Relaxed structures from a DFT study of Ru on Al's site in YAl3N4 (Cm)

They can include metastable forms and reference structures, such as a clean host or a free molecule. Learned potentials proposed many of the starting structures, and made any amorphous part.

A periodic cell (Al26N36RuY9, charge +2, atomic moments summing to 0.9 μB), relaxed in r2SCAN:
72
Lattice="0 -9.8123 0 9.1326 0 5.0285 -8.6343 -4.9061 5.0669" pbc="T T T"
N 0.171 -8.22 1.32
N 0.168 -1.598 1.321
N 0.143 -4.907 1.369
Al 1.877 -8.201 2.085
Al 1.838 -4.906 2.107
Al 1.875 -1.614 2.084
Al -1.293 -8.177 2.472
Al -1.341 -4.907 2.459
Al -1.294 -1.638 2.474
N -1.192 -9.813 3.429
N 4.725 -4.907 3.432
N 4.75 -8.079 3.463
N -1.22 -6.549 3.457
N -1.224 -3.268 3.46
N 4.756 -1.731 3.463
N 6.964 -9.811 3.856
N 1.29 -8.173 3.948
N 1.286 -1.64 3.947
N -4.595 -9.812 3.97
N -4.663 -6.534 3.963
N 1.283 -4.906 3.968
N -4.667 -3.277 3.961
Al -5.514 -11.431 4.469
Al 0.412 -9.813 4.463
Al -5.512 -8.193 4.469
Al 0.407 -6.545 4.47
Al -5.558 -4.907 4.516
Al 6.344 -4.906 4.474
Al 0.404 -3.27 4.471
Al 6.348 -8.078 4.569
Al 6.348 -1.734 4.57
Y -2.758 -13.075 5.023
Y -2.654 -9.813 5.049
Y 8.976 -9.815 5.001
Y -2.753 -6.549 5.023
Y 3.206 -4.91 5.046
Y 3.182 -11.465 5.064
Y -8.573 -11.441 5.083
Y -8.573 -8.187 5.081
Y 3.184 -8.163 5.069
N -2.561 -11.473 6.397
N 3.368 -9.817 6.372
N -2.561 -8.153 6.396
N 3.363 -6.539 6.395
N -2.416 -4.906 6.398
N 3.36 -3.277 6.391
N -5.819 -11.44 6.522
N 0.098 -9.812 6.503
N -5.819 -8.186 6.522
N 6.041 -8.171 6.508
N 0.145 -6.552 6.525
N 6.027 -4.906 6.502
N 0.146 -3.261 6.524
N 6.042 -1.645 6.511
N -5.729 -4.908 6.574
Al -0.845 -11.452 7.141
Al 5.074 -9.813 7.135
Al -0.846 -8.173 7.142
Al 5.063 -6.525 7.136
Al -0.687 -4.907 7.097
Al 5.061 -3.287 7.134
Al -4.077 -11.373 7.442
Al -4.076 -8.25 7.443
Al 1.87 -9.813 7.487
Al 1.903 -6.554 7.525
Al 1.903 -3.26 7.526
Ru -3.678 -4.902 7.78
N 2.016 -11.43 8.474
N 2.017 -8.197 8.474
N 1.926 -4.908 8.533
N -1.389 -11.442 9.027
N -1.389 -8.182 9.027

A periodic cell (Al26N36RuY9, charge +5), relaxed in r2SCAN:
72
Lattice="0 -9.8123 0 9.1326 0 5.0285 -8.6343 -4.9061 5.0669" pbc="T T T"
Y -0.115 -9.813 0.095
N 0.191 -8.173 1.375
N 0.132 -4.908 1.412
N 0.192 -1.642 1.373
N 2.959 -9.815 1.994
Al 1.833 -4.906 2.136
Al 1.789 -7.988 2.227
Al 1.791 -1.823 2.225
Al -1.293 -8.155 2.535
Al -1.361 -4.91 2.507
Al -1.292 -1.665 2.534
Ru 5.138 -9.811 2.846
N -1.134 -9.816 3.419
N 4.926 -8.039 3.429
N 4.75 -4.907 3.422
N 4.936 -1.773 3.419
N -1.309 -6.537 3.56
N -1.311 -3.284 3.561
Al -5.525 -4.905 3.713
N -4.586 -9.81 3.929
N -4.604 -6.527 3.905
N -4.607 -3.276 3.896
N 1.303 -8.126 4.036
N 1.272 -4.904 4
N 1.303 -1.681 4.034
Al -5.484 -11.434 4.414
Al -5.482 -8.187 4.413
Al 0.437 -9.811 4.505
Al 0.367 -6.522 4.508
Al 6.363 -4.904 4.469
Al 0.366 -3.286 4.509
Al 6.447 -8.041 4.583
Al 6.452 -1.765 4.581
Y -2.645 -9.818 4.982
Y 3.305 -8.157 5.006
Y 3.23 -4.911 5.045
Y 3.308 -1.659 4.996
Y -8.552 -11.415 5.077
Y -8.554 -8.214 5.077
Y -2.78 -6.41 5.218
Y -2.791 -3.407 5.212
N -2.579 -11.495 6.333
N 3.393 -9.819 6.323
N -2.578 -8.139 6.33
N 3.403 -6.548 6.419
N -4.61 -4.9 6.361
N 3.406 -3.267 6.411
N -5.806 -11.444 6.548
N 0.096 -9.812 6.495
N -5.807 -8.182 6.547
N 6.111 -8.187 6.479
N 0.088 -6.566 6.498
N 6.054 -4.906 6.475
N 0.094 -3.241 6.497
N 6.115 -1.625 6.479
Al -0.86 -11.418 7.117
Al 5.102 -9.813 7.103
Al -0.859 -8.207 7.115
Al 5.172 -6.575 7.088
Al 5.172 -3.235 7.083
Al -0.227 -4.903 7.317
Al 1.861 -12.945 7.414
Al -4.059 -11.343 7.428
Al 1.891 -9.816 7.449
Al -4.059 -8.287 7.424
Al 1.858 -6.684 7.42
N 1.723 -4.908 8.317
N 2.028 -11.417 8.457
N 2.027 -8.214 8.457
N -1.544 -4.901 8.822
N -1.354 -11.413 8.995
N -1.353 -8.206 8.993

A periodic cell (Al26N36RuY9, charge +4, atomic moments summing to 0.9 μB), relaxed in r2SCAN:
72
Lattice="0 -9.8123 0 9.1326 0 5.0285 -8.6343 -4.9061 5.0669" pbc="T T T"
Y -0.15 -9.812 0.094
N 0.192 -8.184 1.377
N 0.144 -4.908 1.418
N 0.192 -1.632 1.377
N 2.895 -9.813 1.948
Al 1.849 -4.906 2.134
Al 1.82 -8.045 2.208
Al 1.82 -1.769 2.207
Al -1.294 -8.149 2.532
Al -1.356 -4.908 2.503
Al -1.294 -1.668 2.531
Ru 4.989 -9.81 2.806
N -1.153 -9.815 3.422
N 4.773 -4.906 3.412
N 4.88 -8.007 3.481
N 4.887 -1.804 3.472
N -1.307 -6.529 3.558
N -1.308 -3.288 3.56
Al -5.496 -4.906 3.798
N -4.577 -9.81 3.926
N -4.586 -6.542 3.892
N -4.59 -3.263 3.886
N 1.281 -8.133 4.024
N 1.286 -4.906 4.002
N 1.28 -1.678 4.022
Al -5.474 -11.433 4.418
Al -5.471 -8.188 4.418
Al 0.424 -9.812 4.498
Al 6.428 -8.032 4.541
Al 0.369 -6.522 4.499
Al 6.388 -4.905 4.459
Al 0.369 -3.29 4.501
Al 6.431 -1.778 4.54
Y -2.648 -9.816 4.998
Y 3.265 -8.158 5.021
Y 3.257 -4.908 5.032
Y 3.267 -1.656 5.012
Y -8.535 -11.43 5.091
Y -8.534 -8.2 5.091
Y -2.787 -6.393 5.227
Y -2.797 -3.425 5.22
N -2.563 -11.505 6.338
N 3.402 -9.817 6.332
N -2.563 -8.129 6.337
N -4.613 -4.904 6.287
N 3.398 -6.535 6.415
N 3.4 -3.278 6.408
N -5.797 -11.447 6.536
N 0.104 -9.813 6.495
N -5.797 -8.178 6.536
N 6.12 -8.183 6.466
N 0.097 -6.558 6.504
N 6.062 -4.906 6.47
N 0.103 -3.252 6.505
N 6.122 -1.629 6.467
Al -0.845 -11.423 7.126
Al 5.115 -9.813 7.09
Al -0.845 -8.203 7.126
Al 5.168 -6.575 7.077
Al 5.168 -3.235 7.073
Al -0.281 -4.904 7.318
Al 1.873 -12.97 7.438
Al -4.042 -11.363 7.445
Al -4.043 -8.265 7.444
Al 1.871 -6.655 7.441
Al 1.902 -9.814 7.455
N 1.766 -4.907 8.374
N 2.036 -11.419 8.457
N 2.037 -8.208 8.457
N -1.586 -4.903 8.801
N -1.319 -11.411 9
N -1.317 -8.211 8.999

A periodic cell (Al26N36RuY9, charge -1), relaxed in r2SCAN:
72
Lattice="0 -9.8123 0 9.1326 0 5.0285 -8.6343 -4.9061 5.0669" pbc="T T T"
N 0.126 -8.222 1.268
N 0.171 -4.905 1.315
N 0.125 -1.591 1.269
Al 1.829 -8.204 2.036
Al 1.828 -1.609 2.035
Al 1.877 -4.906 2.052
Al -1.326 -8.179 2.434
Al -1.316 -4.909 2.419
Al -1.326 -1.634 2.434
Al 4.45 -9.812 2.613
N -1.229 -9.813 3.429
N -1.192 -6.539 3.4
N 4.729 -4.907 3.392
N -1.197 -3.278 3.4
N 4.582 -8.107 3.513
N 4.581 -1.704 3.515
N 1.263 -8.197 3.87
N 1.353 -4.906 3.906
N 1.259 -1.616 3.868
N -4.616 -9.813 3.974
N -4.553 -6.527 4.026
N -4.552 -3.287 4.026
N 6.913 -9.811 4.07
Al 0.391 -9.812 4.412
Al 0.436 -6.533 4.405
Al 6.341 -4.906 4.428
Al 0.432 -3.283 4.404
Al -5.474 -11.465 4.491
Al -5.475 -8.162 4.491
Al 6.218 -8.139 4.503
Al -5.493 -4.908 4.526
Al 6.218 -1.671 4.504
Y 3.27 -4.911 5.044
Y 3.089 -11.489 5.109
Y -2.694 -9.812 5.062
Y 3.096 -8.147 5.11
Y -2.59 -6.458 5.137
Y -2.59 -3.357 5.14
N -2.556 -11.475 6.403
N 3.378 -9.818 6.386
N -2.557 -8.149 6.402
N 0.286 -6.675 6.365
N 3.431 -6.512 6.426
N 3.432 -3.31 6.426
N 0.287 -3.138 6.363
N -5.821 -11.455 6.495
N 0.135 -9.813 6.505
N -5.821 -8.171 6.494
N 6.03 -8.162 6.545
N -5.821 -4.907 6.543
N 6.069 -4.908 6.48
N 6.032 -1.653 6.545
N -2.737 -4.909 6.625
Al -0.826 -11.464 7.121
Al 5.083 -9.814 7.127
Al -0.827 -8.161 7.122
Ru -0.844 -4.906 7.118
Al 5.119 -6.531 7.171
Al 5.12 -3.285 7.171
Al -4.07 -11.457 7.502
Al 1.91 -9.815 7.516
Al -4.07 -8.167 7.503
Al 1.922 -6.532 7.489
Al 1.922 -3.284 7.489
N 2.044 -11.46 8.481
N 2.043 -8.169 8.479
N 2.021 -4.908 8.497
N -1.422 -11.466 9
N -1.425 -8.158 9.001
Y 0.337 -4.909 9.952
Y 0.521 -11.453 10.073
Y 0.52 -8.169 10.071

A periodic cell (Al26N36RuY9, charge -1, atomic moments summing to 1.8 μB), relaxed in r2SCAN:
72
Lattice="0 -9.8123 0 9.1326 0 5.0285 -8.6343 -4.9061 5.0669" pbc="T T T"
N 0.139 -8.192 1.303
N 0.153 -4.911 1.326
N 0.139 -1.626 1.302
Al 1.854 -8.199 2.039
Al 1.854 -1.617 2.037
Al 1.858 -4.908 2.068
Al -1.331 -8.174 2.442
Al -1.327 -4.91 2.439
Al -1.331 -1.641 2.441
Al 4.589 -9.811 2.537
N -1.213 -9.815 3.424
N -1.206 -6.539 3.427
N 4.702 -4.907 3.426
N -1.206 -3.278 3.423
N 4.645 -8.134 3.469
N 4.644 -1.678 3.467
N 1.294 -8.203 3.876
N 1.31 -4.908 3.929
N 1.293 -1.61 3.874
N -4.626 -9.812 3.974
N -4.597 -6.526 4.008
N -4.597 -3.288 4.008
N 6.981 -9.816 4.164
Al 0.405 -9.813 4.425
Al 0.425 -6.571 4.418
Al 6.322 -4.908 4.448
Al 0.426 -3.244 4.412
Al -5.498 -11.456 4.489
Al -5.499 -8.169 4.489
Al 6.254 -8.141 4.505
Al -5.53 -4.907 4.478
Al 6.253 -1.677 4.506
Y -2.697 -9.811 5.044
Y 3.147 -11.468 5.068
Y 3.15 -8.162 5.069
Y -2.64 -6.5 5.121
Y 3.224 -4.911 5.06
Y -2.64 -3.307 5.118
N 0.251 -12.853 6.35
N -2.573 -11.443 6.406
N 3.364 -9.816 6.384
N -2.572 -8.178 6.406
N 0.251 -6.772 6.357
N 3.399 -6.535 6.409
N 3.399 -3.283 6.408
N -5.819 -11.448 6.506
N 0.117 -9.812 6.503
N -5.819 -8.18 6.506
N -5.793 -4.908 6.505
N -2.553 -4.903 6.532
N 6.044 -4.908 6.499
N 6.017 -8.158 6.551
N 6.017 -1.658 6.55
Al -0.842 -11.434 7.114
Al 5.067 -9.814 7.132
Al -0.841 -8.19 7.116
Al 5.087 -6.534 7.163
Al 5.086 -3.282 7.164
Ru -0.641 -4.89 7.307
Al -4.066 -11.444 7.509
Al 1.886 -9.813 7.502
Al -4.066 -8.182 7.509
Al 1.869 -6.574 7.457
Al 1.871 -3.24 7.458
N 1.949 -4.906 8.416
N 2.027 -11.446 8.488
N 2.026 -8.181 8.488
N -1.435 -11.449 9.003
N -1.435 -8.178 9.005
Y 0.391 -4.908 10.023
Y 0.504 -11.455 10.071
Y 0.504 -8.178 10.072

A periodic cell (Al26N36RuY9, charge +1), relaxed in r2SCAN:
72
Lattice="0 -9.8123 0 9.1326 0 5.0285 -8.6343 -4.9061 5.0669" pbc="T T T"
Y 0.011 -6.53 0.008
Y 0.009 -3.263 0.005
N 0.148 -8.191 1.325
N 0.145 -1.605 1.324
N 0.142 -4.896 1.356
Al 1.858 -8.178 2.065
Al 1.856 -4.895 2.072
Al 1.855 -1.616 2.065
Al -1.339 -8.177 2.441
Al -1.358 -4.898 2.435
Al -1.339 -1.618 2.442
Al 4.571 -9.802 2.533
N -1.223 -9.803 3.432
N 4.668 -8.138 3.448
N -1.239 -6.536 3.432
N 4.708 -4.897 3.42
N -1.24 -3.262 3.433
N 4.666 -1.655 3.45
N 1.274 -8.172 3.932
N 1.289 -4.897 3.945
N 1.268 -1.62 3.931
N -4.628 -9.803 3.968
N 7.085 -9.805 3.966
N -4.626 -6.528 3.984
N -4.628 -3.266 3.983
Al 0.385 -9.802 4.448
Al 0.404 -6.538 4.377
Al 0.402 -3.256 4.381
Al -5.51 -11.432 4.496
Al -5.51 -8.175 4.497
Al 6.269 -8.121 4.473
Al -5.524 -4.898 4.499
Al 6.312 -4.899 4.462
Al 6.269 -1.676 4.473
Y -2.708 -9.8 5.045
Y 3.221 -4.899 5.044
Y 3.17 -11.449 5.058
Y 3.177 -8.164 5.059
Y -2.704 -6.508 5.077
Y -2.707 -3.283 5.076
N -2.571 -11.451 6.395
N 3.357 -9.806 6.386
N -2.573 -8.153 6.394
N 3.379 -6.529 6.394
N 3.38 -3.27 6.393
N 0.176 -13.002 6.5
N -5.824 -11.436 6.518
N 0.103 -9.802 6.516
N -5.823 -8.169 6.518
N 6.028 -8.169 6.494
N 0.173 -6.602 6.509
N -5.777 -4.898 6.53
N -2.537 -4.897 6.518
N 6.027 -4.898 6.494
N 6.028 -1.626 6.494
Al 5.061 -9.804 7.124
Al 5.078 -6.531 7.136
Ru -0.69 -4.896 7.144
Al 5.079 -3.264 7.136
Al -0.883 -11.395 7.158
Al -0.885 -8.211 7.159
Al -4.069 -11.432 7.505
Al 1.892 -9.803 7.51
Al -4.069 -8.173 7.505
Al 1.947 -6.552 7.537
Al 1.946 -3.241 7.535
N 2.013 -11.429 8.499
N 2.013 -8.177 8.499
N 1.984 -4.897 8.479
N -1.427 -11.436 9.013
N -1.429 -8.173 9.013
Y 0.429 -14.71 10.05

A periodic cell (Al26N36RuY9, charge +1, atomic moments summing to 1.7 μB), relaxed in r2SCAN:
72
Lattice="0 -9.8123 0 9.1326 0 5.0285 -8.6343 -4.9061 5.0669" pbc="T T T"
N 0.144 -8.185 1.328
N 0.141 -4.898 1.343
N 0.142 -1.615 1.329
Al 1.855 -8.176 2.066
Al 1.856 -4.897 2.061
Al 1.854 -1.619 2.065
Al -1.342 -8.173 2.446
Al -1.354 -4.898 2.427
Al -1.342 -1.624 2.448
Al 4.55 -9.803 2.559
N -1.228 -9.804 3.432
N -1.236 -6.532 3.433
N 4.719 -4.896 3.4
N -1.238 -3.268 3.436
N 4.657 -8.131 3.455
N 4.655 -1.66 3.459
N 1.274 -8.174 3.923
N 1.301 -4.897 3.928
N 1.27 -1.621 3.921
N -4.634 -9.803 3.968
N 7.045 -9.801 4.042
N -4.614 -6.521 3.99
N -4.615 -3.272 3.991
Al 0.389 -9.804 4.434
Al 0.41 -6.533 4.382
Al 6.322 -4.897 4.447
Al 0.409 -3.263 4.384
Al -5.508 -11.437 4.491
Al -5.507 -8.168 4.491
Al 6.255 -8.123 4.499
Al -5.521 -4.898 4.509
Al 6.255 -1.668 4.5
Y -2.713 -9.8 5.045
Y 9.056 -9.807 5.005
Y 3.234 -4.9 5.027
Y 3.16 -11.455 5.068
Y -8.622 -11.44 5.066
Y -8.624 -8.169 5.064
Y 3.166 -8.158 5.067
Y -2.684 -6.481 5.083
Y -2.687 -3.31 5.086
N -2.572 -11.464 6.382
N 3.359 -9.806 6.383
N -2.573 -8.136 6.383
N 0.178 -6.599 6.439
N 3.385 -6.516 6.396
N 3.386 -3.284 6.396
N 0.181 -3.195 6.441
N -5.825 -11.438 6.508
N 0.108 -9.802 6.507
N -5.824 -8.168 6.508
N 6.021 -8.158 6.515
N -5.78 -4.898 6.536
N 6.033 -4.897 6.486
N 6.022 -1.635 6.516
N -2.519 -4.898 6.588
Al -0.88 -11.4 7.145
Al 5.061 -9.803 7.127
Al -0.881 -8.203 7.145
Al 5.082 -6.525 7.14
Al 5.082 -3.269 7.141
Ru -0.697 -4.897 7.195
Al -4.071 -11.435 7.496
Al 1.891 -9.803 7.505
Al -4.071 -8.168 7.498
Al 1.943 -6.538 7.522
Al 1.946 -3.256 7.523
N 2.012 -11.44 8.482
N 2.011 -8.167 8.481
N 1.98 -4.898 8.488
N -1.428 -11.446 9.005
N -1.43 -8.158 9.005

A periodic cell (Al26N36RuY9, charge +3, atomic moments summing to 1.7 μB), relaxed in r2SCAN:
72
Lattice="0 -9.8123 0 9.1326 0 5.0285 -8.6343 -4.9061 5.0669" pbc="T T T"
Y 0.015 -9.813 0.056
N 0.162 -8.173 1.355
N 0.145 -4.909 1.359
N 0.161 -1.645 1.354
Al 1.872 -8.166 2.074
Al 1.872 -4.908 2.053
Al 1.871 -1.65 2.075
Al -1.346 -8.191 2.436
Al -1.371 -4.909 2.414
Al -1.345 -1.626 2.437
Al 4.529 -9.81 2.521
N -1.218 -9.815 3.42
N 4.721 -8.173 3.419
N -1.26 -6.548 3.423
N 4.715 -4.905 3.412
N -1.261 -3.272 3.424
N 4.718 -1.635 3.42
N 1.282 -8.175 3.946
N 1.28 -4.908 3.926
N 1.278 -1.64 3.946
N -4.628 -9.814 3.952
N -4.634 -6.538 3.968
N -4.636 -3.277 3.966
Al 0.406 -6.542 4.286
Al 0.404 -3.276 4.289
Al 0.387 -9.814 4.449
Al -5.509 -11.433 4.49
Al -5.508 -8.194 4.493
Al 6.282 -8.09 4.49
Al -5.51 -4.908 4.506
Al 6.305 -4.908 4.474
Al 6.281 -1.723 4.489
Y -2.708 -9.809 5.024
Y 3.203 -8.174 5.046
Y 3.209 -4.912 5.027
Y -2.721 -3.276 5.048
Y 3.2 -1.645 5.046
Y -8.617 -11.443 5.074
Y -8.62 -8.19 5.074
Y -2.716 -6.523 5.05
N -2.564 -11.465 6.372
N 3.353 -9.816 6.37
N -2.566 -8.15 6.372
N 3.375 -6.537 6.382
N 3.374 -3.284 6.38
N -5.807 -11.448 6.514
N 0.098 -9.81 6.518
N -5.808 -8.18 6.516
N 6.032 -8.184 6.467
N -5.77 -4.909 6.527
N -2.456 -4.9 6.54
N 6.022 -4.907 6.486
N 6.034 -1.632 6.467
N 0.099 -6.525 6.57
N 0.102 -3.289 6.563
Al 5.055 -9.815 7.112
Al 5.08 -6.537 7.12
Al 5.079 -3.28 7.119
Al -0.91 -11.367 7.177
Al -0.912 -8.254 7.177
Ru -0.723 -4.906 7.198
Al -4.057 -11.434 7.49
Al 1.893 -9.813 7.498
Al -4.058 -8.188 7.49
Al 2.018 -6.554 7.588
Al 2.018 -3.262 7.587
N 2.01 -11.439 8.489
N 2.011 -8.189 8.492
N 1.984 -4.908 8.512
N -1.426 -11.434 9.016
N -1.428 -8.192 9.016
N -1.441 -4.907 8.995

A periodic cell (Al26N36RuY9, charge -3, atomic moments summing to 1.8 μB), relaxed in r2SCAN:
72
Lattice="0 -9.8123 0 9.1326 0 5.0285 -8.6343 -4.9061 5.0669" pbc="T T T"
N 0.137 -8.22 1.211
N 0.137 -4.812 1.215
N 0.097 -1.565 1.221
Al 1.828 -8.204 1.999
Al 1.833 -4.829 1.988
Al 1.803 -1.567 2.002
Al -1.295 -8.173 2.393
Al -1.283 -4.828 2.413
Al -1.345 -1.583 2.401
Al 4.523 -6.595 2.503
Al 4.452 -3.354 2.52
Al 4.534 -0.072 2.543
N -1.192 -6.495 3.328
N -1.228 -9.766 3.428
N -1.207 -3.192 3.405
N 4.578 -8.214 3.514
N 4.553 -5.001 3.548
N 4.568 -1.738 3.522
N 1.253 -11.329 3.831
N 1.233 -8.148 3.8
N 1.262 -4.755 3.764
N -4.625 -9.801 3.973
N 7.155 -6.588 3.979
N -4.487 -13.04 4.07
N 6.965 -9.892 4.11
N -4.55 -6.522 4.052
N 7.004 -3.382 4.057
Al 0.452 -6.43 4.298
Al 0.377 -9.731 4.4
Al 0.416 -3.152 4.393
Al -5.482 -11.45 4.503
Al -5.457 -8.155 4.539
Al 6.227 -8.235 4.5
Al 6.188 -1.694 4.539
Al 6.194 -4.989 4.567
Al -5.406 -4.864 4.575
Y -2.717 -9.987 5.041
Y 3.068 -11.443 5.099
Y 3.034 -8.053 5.123
Y -2.583 -6.701 5.104
Y 3.001 -4.932 5.178
Y -2.515 -3.442 5.202
N 1.023 -6.369 6.077
N 0.335 -12.754 6.343
N 3.341 -9.755 6.375
N -2.775 -8.401 6.427
N 3.437 -3.258 6.429
N -2.586 -11.557 6.491
N -5.845 -11.429 6.492
N -5.852 -8.135 6.503
N 3.638 -6.514 6.462
N -2.704 -5.112 6.47
N -5.812 -4.893 6.537
N 5.99 -11.44 6.576
N 0.054 -9.718 6.585
N 6.073 -8.182 6.559
N 6.097 -4.882 6.577
Ru -0.625 -5.756 6.986
Al -0.831 -11.444 7.146
Al 5.057 -9.779 7.127
Al 5.244 -6.523 7.218
Al 5.115 -3.265 7.205
Al -1.124 -8.217 7.271
Al 1.903 -13.025 7.482
Al 1.886 -9.749 7.53
Al 2.148 -6.47 7.572
N 2.045 -11.403 8.497
N 2.108 -8.138 8.516
N 2.181 -4.811 8.525
Y 0.395 -4.901 9.833
Y 0.43 -8.093 9.935
Y 0.489 -11.42 10.056

A periodic cell (Al26N36RuY9, charge -2, atomic moments summing to 0.9 μB), relaxed in r2SCAN:
72
Lattice="0 -9.8123 0 9.1326 0 5.0285 -8.6343 -4.9061 5.0669" pbc="T T T"
N 0.147 -8.217 1.231
N 0.135 -4.831 1.245
N 0.108 -1.559 1.228
Al 1.849 -8.196 2.001
Al 1.84 -4.838 1.997
Al 1.818 -1.567 2.006
Al -1.299 -8.168 2.398
Al -1.297 -4.839 2.425
Al -1.33 -1.581 2.415
Al 4.455 -3.354 2.509
Al 4.551 -0.078 2.559
N -1.221 -9.757 3.429
N -1.193 -6.5 3.365
N -1.212 -3.198 3.421
N 4.607 -8.209 3.481
N 4.575 -5.001 3.532
N 4.57 -1.745 3.518
N 1.262 -11.323 3.832
N 1.269 -8.131 3.824
N 1.279 -4.767 3.788
N -4.626 -9.792 3.967
N 7.179 -6.594 3.96
N -4.56 -6.517 4.036
N 6.96 -0.105 4.032
N -4.494 -13.046 4.065
N 7.025 -3.393 4.071
Al 0.47 -6.437 4.275
Al 0.386 -9.724 4.409
Al 0.423 -3.147 4.398
Al -5.482 -11.444 4.493
Al -5.474 -8.154 4.527
Al 6.244 -8.224 4.46
Al 6.185 -1.722 4.539
Al 6.214 -5.004 4.555
Al -5.433 -4.861 4.554
Y -2.718 -9.971 5.03
Y 3.07 -11.457 5.104
Y 3.1 -8.086 5.092
Y -2.618 -6.68 5.105
Y 3.038 -4.924 5.157
Y -2.537 -3.447 5.2
N 0.82 -6.324 6.143
N 0.346 -12.736 6.334
N 3.344 -9.766 6.37
N -2.765 -8.381 6.416
N 3.575 -6.526 6.444
N 3.442 -3.269 6.433
N -2.575 -11.55 6.462
N -5.836 -11.426 6.488
N 6.069 -8.189 6.526
N -5.852 -8.141 6.497
N -2.613 -5.105 6.539
N -5.779 -4.893 6.528
N 6.008 -11.438 6.571
N 0.058 -9.698 6.569
N 6.087 -4.899 6.565
Al -0.821 -11.434 7.129
Al 5.057 -9.789 7.123
Ru -0.718 -5.737 7.116
Al 5.209 -6.527 7.194
Al 5.121 -3.271 7.201
Al -1.13 -8.232 7.289
Al 1.899 -13.016 7.474
Al -4.098 -11.492 7.544
Al 1.884 -9.746 7.52
Al 2.123 -6.468 7.574
N 2.042 -11.396 8.495
N 2.08 -8.128 8.508
N 2.143 -4.814 8.524
Y 0.38 -4.889 9.864
Y 0.437 -8.111 9.978
Y 0.497 -11.425 10.064

A periodic cell (Al26N36RuY9, charge -2, atomic moments summing to 2.6 μB), relaxed in r2SCAN:
72
Lattice="0 -9.8123 0 9.1326 0 5.0285 -8.6343 -4.9061 5.0669" pbc="T T T"
N 0.117 -8.222 1.261
N 0.177 -4.907 1.319
N 0.117 -1.592 1.261
Al 1.816 -8.213 2.031
Al 1.816 -1.597 2.031
Al 1.875 -4.906 2.068
Al -1.335 -8.186 2.421
Al -1.313 -4.909 2.424
Al -1.335 -1.629 2.419
Al 4.473 -9.815 2.539
N -1.228 -9.814 3.43
N -1.176 -6.541 3.378
N 4.709 -4.909 3.424
N -1.179 -3.274 3.377
N 4.61 -8.132 3.508
N 4.608 -1.684 3.51
N 1.263 -8.204 3.86
N 1.332 -4.904 3.927
N 1.262 -1.605 3.858
N -4.619 -9.813 3.984
N -4.56 -6.549 4.022
N -4.558 -3.265 4.021
N 6.967 -9.813 4.15
Al 0.386 -9.811 4.422
Al 0.421 -6.559 4.42
Al 6.327 -4.906 4.448
Al 0.421 -3.252 4.416
Al -5.479 -11.463 4.503
Al -5.48 -8.165 4.502
Al 6.244 -8.163 4.508
Al -5.455 -4.906 4.539
Al 6.242 -1.65 4.509
Y 3.097 -11.478 5.093
Y -2.696 -9.815 5.065
Y 3.101 -8.156 5.092
Y -2.582 -6.512 5.112
Y 3.246 -4.909 5.064
Y -2.58 -3.306 5.114
N 0.315 -12.826 6.357
N -2.563 -11.447 6.434
N 3.364 -9.816 6.399
N -2.563 -8.182 6.435
N 0.31 -6.795 6.36
N 3.417 -6.529 6.421
N -2.842 -4.91 6.428
N 3.42 -3.291 6.423
N -5.822 -11.457 6.514
N 0.12 -9.813 6.523
N -5.822 -8.167 6.514
N -5.856 -4.905 6.543
N 6.051 -4.909 6.499
N 6.011 -8.158 6.558
N 6.013 -1.655 6.556
Al -0.82 -11.446 7.121
Al 5.072 -9.813 7.136
Al -0.82 -8.179 7.121
Ru -0.749 -4.888 7.076
Al 5.1 -6.542 7.181
Al 5.103 -3.274 7.181
Al -4.067 -11.463 7.523
Al 1.895 -9.816 7.526
Al -4.066 -8.166 7.524
Al 1.9 -6.547 7.49
Al 1.903 -3.272 7.492
N 2.047 -11.453 8.503
N 2.045 -8.179 8.502
N 2.095 -4.911 8.483
N -1.432 -11.453 9.011
N -1.432 -8.17 9.01
Y 0.392 -4.907 9.91
Y 0.512 -11.452 10.069
Y 0.511 -8.174 10.069

A periodic cell (Al26N36RuY9, atomic moments summing to 0.9 μB), relaxed in r2SCAN:
72
Lattice="0 -9.8123 0 9.1326 0 5.0285 -8.6343 -4.9061 5.0669" pbc="T T T"
N 0.136 -8.197 1.304
N 0.15 -4.897 1.337
N 0.134 -1.598 1.304
Al 1.845 -8.187 2.053
Al 1.86 -4.897 2.065
Al 1.844 -1.608 2.051
Al -1.334 -8.17 2.445
Al -1.339 -4.898 2.433
Al -1.334 -1.624 2.446
Al 4.532 -9.801 2.568
N -1.229 -9.803 3.435
N -1.216 -6.529 3.429
N 4.718 -4.896 3.407
N -1.219 -3.268 3.429
N 4.63 -8.118 3.477
N 4.627 -1.672 3.478
N 1.273 -8.183 3.902
N 1.318 -4.896 3.928
N 1.269 -1.611 3.9
N -4.629 -9.803 3.974
N -4.602 -6.521 4.002
N -4.604 -3.274 4.002
N 6.987 -9.803 4.062
Al 0.389 -9.803 4.43
Al 0.423 -6.537 4.405
Al 6.327 -4.897 4.444
Al 0.42 -3.259 4.404
Al -5.502 -11.443 4.493
Al -5.502 -8.162 4.493
Al 6.242 -8.128 4.502
Al -5.526 -4.898 4.506
Al 6.24 -1.665 4.502
Y 3.242 -4.901 5.042
Y 3.138 -11.46 5.078
Y -8.622 -11.442 5.061
Y -2.708 -9.801 5.056
Y -8.623 -8.166 5.06
Y 3.145 -8.154 5.079
Y -2.664 -6.484 5.1
Y -2.667 -3.307 5.101
N -2.566 -11.457 6.399
N 3.365 -9.807 6.39
N -2.567 -8.145 6.4
N 0.226 -6.636 6.411
N 3.399 -6.517 6.406
N 3.399 -3.284 6.406
N 0.228 -3.157 6.41
N -5.824 -11.44 6.507
N 0.114 -9.802 6.507
N -5.824 -8.166 6.506
N 6.023 -8.156 6.532
N -5.793 -4.898 6.534
N 6.045 -4.897 6.49
N 6.025 -1.639 6.532
N -2.609 -4.897 6.565
Al -0.854 -11.424 7.135
Al 5.069 -9.805 7.131
Al -0.855 -8.18 7.136
Al 5.091 -6.525 7.152
Ru -0.741 -4.895 7.169
Al 5.09 -3.27 7.153
Al -4.071 -11.438 7.505
Al 1.894 -9.804 7.51
Al -4.071 -8.166 7.505
Al 1.919 -6.54 7.499
Al 1.92 -3.255 7.5
N 2.021 -11.441 8.486
N 2.02 -8.167 8.485
N 1.983 -4.898 8.476
N -1.427 -11.448 9.005
N -1.428 -8.157 9.006
Y 0.379 -14.71 10.015
